Relaxed surfaces of MnCo5Ga2 (P4/mmm)

Miller indices refer to the conventional cell with roughly a = 4.0 Å, c = 5.7 Å. A slab's termination, or an adsorbate's site, needn't be the most stable one. Unless it was free, the lattice is the bulk crystal's, which may come from another functional.

A (100) slab (15 Co, 6 Ga and 3 Mn atoms, net moment 33.1 μB), relaxed in r2SCAN with the first 8 atoms held:
24
Lattice="4.017 0 0 0 5.7284 0 0 0 24.3225" pbc="T T F"
Mn 0 0 11.157
Co 2.009 1.479 11.157
Ga 0 2.864 11.157
Co 2.009 4.249 11.157
Ga 2.009 0 13.166
Co 0 1.479 13.166
Co 2.009 2.864 13.166
Co 0 4.249 13.166
Ga 0 2.864 6.975
Mn 0 0 7.111
Co 2.009 1.51 7.235
Co 2.009 4.219 7.235
Co 0 1.49 9.1
Co 0 4.238 9.1
Ga 2.009 0 9.178
Co 2.009 2.864 9.173
Mn 0 0 15.181
Co 2.009 1.464 15.195
Ga 0 2.864 15.167
Co 2.009 4.265 15.195
Co 2.009 2.864 17.069
Co 0 1.485 17.22
Co 0 4.244 17.22
Ga 2.009 0 17.25

A (112) slab (30 Co, 12 Ga and 6 Mn atoms, net moment 65.4 μB), relaxed in r2SCAN:
48
Lattice="5.6809 0 0 0 8.0677 0 0 0 24.4304" pbc="T T F"
Ga 2.84 0.062 6.987
Ga 2.84 4.046 7.148
Co 1.398 1.984 7.167
Co 4.283 1.984 7.167
Mn 0 4.078 7.167
Co 0 0.039 7.301
Co 1.463 6.153 7.256
Co 4.218 6.153 7.256
Co 1.454 0.013 9.132
Co 4.227 0.013 9.132
Ga 0 2.064 9.211
Mn 2.84 2.073 9.18
Co 1.416 4.121 9.206
Co 4.264 4.121 9.206
Ga 0 6.106 9.216
Co 2.84 6.101 9.221
Mn 0 0.07 11.194
Ga 2.84 0.064 11.207
Co 1.423 2.118 11.239
Co 4.258 2.118 11.239
Co 0 4.098 11.205
Ga 2.84 4.102 11.2
Co 1.416 6.082 11.195
Co 4.265 6.082 11.195
Co 1.425 0.12 13.236
Co 4.256 0.12 13.236
Ga 0 2.1 13.231
Co 2.84 2.104 13.226
Co 1.418 4.084 13.191
Co 4.263 4.084 13.191
Ga 0 6.138 13.223
Mn 2.84 6.132 13.236
Co 0 0.101 15.21
Ga 2.84 0.096 15.214
Co 1.424 2.081 15.225
Co 4.257 2.081 15.225
Ga 2.84 4.138 15.22
Mn 0 4.129 15.25
Co 1.386 6.189 15.298
Co 4.295 6.189 15.298
Co 2.84 6.163 17.129
Co 1.378 0.049 17.174
Co 4.303 0.049 17.174
Mn 2.84 2.124 17.263
Ga 0 2.156 17.282
Co 1.443 4.218 17.264
Co 4.238 4.218 17.264
Ga 0 6.14 17.444

A (001) slab (10 Co, 4 Ga and 2 Mn atoms, net moment 22.5 μB), relaxed in r2SCAN with the first 8 atoms held:
16
Lattice="4.017 0 0 0 4.017 0 0 0 24.2578" pbc="T T F"
Co 2.009 0 9.91
Co 0 2.009 9.91
Mn 0 0 11.389
Ga 2.009 2.009 11.389
Co 2.009 0 12.868
Co 0 2.009 12.868
Ga 0 0 14.254
Co 2.009 2.009 14.254
Co 2.009 0 7.196
Co 0 2.009 7.196
Co 2.009 2.009 8.443
Ga 0 0 8.553
Co 2.009 0 15.672
Co 0 2.009 15.672
Ga 2.009 2.009 17.039
Mn 0 0 17.149

A (113) slab (35 Co, 14 Ga and 7 Mn atoms, net moment 78 μB), relaxed in r2SCAN with the first 20 atoms held:
56
Lattice="5.6809 0 0 2.8405 10.2678 0 0 0 24.9377" pbc="T T F"
Ga 2.84 7.151 10.667
Co 5.681 7.151 10.667
Co 4.261 9.103 11.024
Co 7.101 9.103 11.024
Mn 2.84 0.839 11.459
Ga 5.681 0.839 11.459
Co 1.42 2.842 11.894
Co 4.261 2.842 11.894
Co 2.84 4.794 12.251
Ga 5.681 4.794 12.251
Co 4.261 6.745 12.608
Co 7.101 6.745 12.608
Mn 2.84 8.749 13.044
Ga 5.681 8.749 13.044
Co 1.42 0.485 13.479
Co 4.261 0.485 13.479
Ga 2.84 2.436 13.836
Co 5.681 2.436 13.836
Co 1.42 4.388 14.193
Co 4.261 4.388 14.193
Ga 5.681 1.585 7.343
Co 4.122 9.767 7.259
Co 7.24 9.767 7.259
Co 2.84 1.548 7.628
Co 1.441 3.48 7.841
Co 4.24 3.48 7.841
Mn 2.84 5.548 8.273
Ga 5.681 5.507 8.26
Co 4.317 7.603 8.645
Co 7.044 7.603 8.645
Ga 5.681 9.535 9.123
Co 2.84 9.457 9.17
Co 1.385 1.172 9.421
Co 4.296 1.172 9.421
Mn 5.681 3.194 9.85
Ga 2.84 3.182 9.876
Co 4.258 5.207 10.29
Co 7.104 5.207 10.29
Ga 2.84 6.394 14.615
Mn 5.681 6.388 14.643
Co 4.293 8.398 15.064
Co 7.069 8.398 15.064
Co 2.84 0.068 15.417
Ga 5.681 0.081 15.396
Co 1.401 2.056 15.779
Co 4.28 2.056 15.779
Mn 2.84 4.036 16.249
Ga 5.681 4.087 16.236
Co 4.234 6.095 16.647
Co 7.127 6.095 16.647
Co 2.84 8.023 16.856
Ga 5.681 7.96 17.162
Co 4.263 9.911 17.333
Co 7.099 9.911 17.333
Ga 2.84 1.604 17.685
Mn 5.681 1.69 17.764
